Relaxed structures from a DFT study of F on O's site next to F on O's site in SiO2 (P3221)

They can include metastable forms, forms that only their symmetry keeps from distorting, and reference structures, such as a clean host or a free molecule. Many lattices were held, and may come from another functional. Learned potentials proposed many of the starting structures, and made any amorphous part.

A supercell with the defect (2 F, 94 O and 48 Si atoms, charge +1, net moment 1 μB), relaxed in HSE06:
144
Lattice="-12.2981 4.2602 0 -2.4596 -12.7805 0 7.3788 4.2602 10.8321" pbc="T T T"
Si -6.128 -10.546 0.049
Si -3.587 -6.265 0.007
Si -6.024 -1.964 0.005
Si -8.37 -6.228 0.062
O -12.001 -6.119 0.626
O -2.123 -6.023 0.627
O -9.494 -1.742 0.636
O -4.563 -1.73 0.629
O -11.986 2.501 0.633
O -7.098 2.491 0.599
O -4.693 -10.223 0.692
O -6.994 -5.875 0.786
O -9.494 -6.817 1.044
O -9.542 1.698 1.119
O -2.208 -10.993 1.152
O -4.571 -6.774 1.187
O -11.962 -2.489 1.157
O -2.132 -2.519 1.169
O -7.017 -2.45 1.173
O -4.673 1.676 1.17
Si -3.647 -10.735 1.822
Si -10.948 -6.583 1.751
Si -1.122 -6.515 1.793
Si -8.489 -2.262 1.786
Si -3.586 -2.255 1.803
Si -10.981 1.991 1.785
Si -6.131 1.985 1.795
Si -5.986 -6.514 1.896
O -8.95 -3.711 2.332
O -6.594 -7.898 2.441
O -1.64 -7.895 2.443
O -4.128 -3.629 2.448
O -11.408 -7.95 2.462
O -11.5 0.624 2.46
O -6.697 0.637 2.454
O -1.697 0.665 2.468
O -10.833 -5.431 2.872
O 1.412 -1.131 2.921
O -6.024 3.133 2.921
O -3.55 -9.609 2.976
O -1.076 -5.398 2.958
O -8.483 -1.199 3
O -3.537 -1.137 2.963
O -5.887 -5.457 3.099
Si -9.899 -4.285 3.503
Si -7.549 -8.522 3.591
Si -2.581 -8.492 3.608
Si -0.144 -4.259 3.608
Si -7.585 -0.017 3.63
Si -2.626 0.015 3.616
Si -9.95 4.249 3.594
Si -5.003 -4.234 3.66
O -10.805 -3.079 4.069
O -8.493 -7.381 4.223
O 1.423 1.169 4.189
O -3.472 -7.321 4.271
O -5.982 -3.118 4.274
O -1.074 -3.123 4.264
O -8.552 1.085 4.296
O -3.574 1.14 4.264
O -9.019 -4.87 4.719
O -1.655 -9.124 4.774
O 0.767 -4.909 4.781
O -4.029 -4.802 4.822
O -6.61 -0.611 4.768
O -1.696 -0.617 4.772
O -9.105 3.602 4.807
O -4.167 3.641 4.756
Si 1.365 -6.311 5.294
Si -8.529 -6.255 5.382
Si -3.589 -6.219 5.439
Si -6.082 -1.984 5.418
Si -1.191 -2 5.415
Si -8.604 2.212 5.449
Si 1.311 2.249 5.382
Si -3.644 2.268 5.414
O -7.064 -6.045 6.01
O -2.134 -6.003 6.146
O -9.552 -1.781 6.061
O -4.631 -1.722 6.061
O 0.25 -1.73 6.084
O -7.145 2.452 6.078
O -2.187 2.529 6.054
O 2.746 2.485 6.067
O 0.332 -6.998 6.351
O 0.274 1.73 6.504
O -4.609 -6.734 6.572
O -7.084 -2.49 6.576
O -2.195 -2.529 6.565
O 2.677 -2.544 6.615
O -4.648 1.774 6.574
O -7.072 6.069 6.559
Si -1.065 -6.756 7.045
Si -6.087 -6.536 7.194
Si -8.535 -2.257 7.225
Si -3.653 -2.281 7.21
Si -6.104 1.994 7.221
Si -1.166 1.982 7.175
Si 3.775 2.025 7.219
Si 1.247 -2.183 7.254
O -1.626 -7.995 7.846
O -4.218 -3.654 7.835
O -1.703 0.596 7.793
O -4.134 4.855 7.826
O -9.042 -3.634 7.882
O -6.585 0.608 7.88
O 3.305 0.64 7.892
O 0.599 -3.48 8.009
F -0.646 -5.664 8.248
O -6.065 -5.424 8.362
O 3.814 -5.386 8.376
O -3.546 -1.188 8.394
O 1.375 -1.06 8.389
O -6.036 3.126 8.368
O -1.056 3.067 8.371
O 3.816 3.163 8.366
Si 2.314 -8.509 9.035
Si -5.135 -4.283 9.007
Si -2.568 -0.059 8.979
Si -7.525 -0.008 9.033
Si 2.354 0.039 9.044
Si -5.057 4.237 9
Si -0.144 4.216 9.02
Si -0.231 -4.118 9.194
F -1.806 -3.901 9.225
O -1.057 5.406 9.597
O 1.39 -7.335 9.666
O -6.069 -3.152 9.669
O 3.833 -3.133 9.685
O -3.445 1.038 9.748
O 1.417 1.183 9.674
O -5.968 5.381 9.675
O -1.511 -0.759 10
O -4.093 3.574 10.113
O -4.199 -4.917 10.162
O -6.581 -0.636 10.182
O 3.25 -0.628 10.206
O 5.683 3.622 10.195
O 0.806 3.669 10.195
O 0.594 -4.897 10.298
Si -6.097 -2.029 10.826
Si -3.566 2.233 10.826
Si 6.236 2.245 10.828
Si -1.18 6.494 10.792
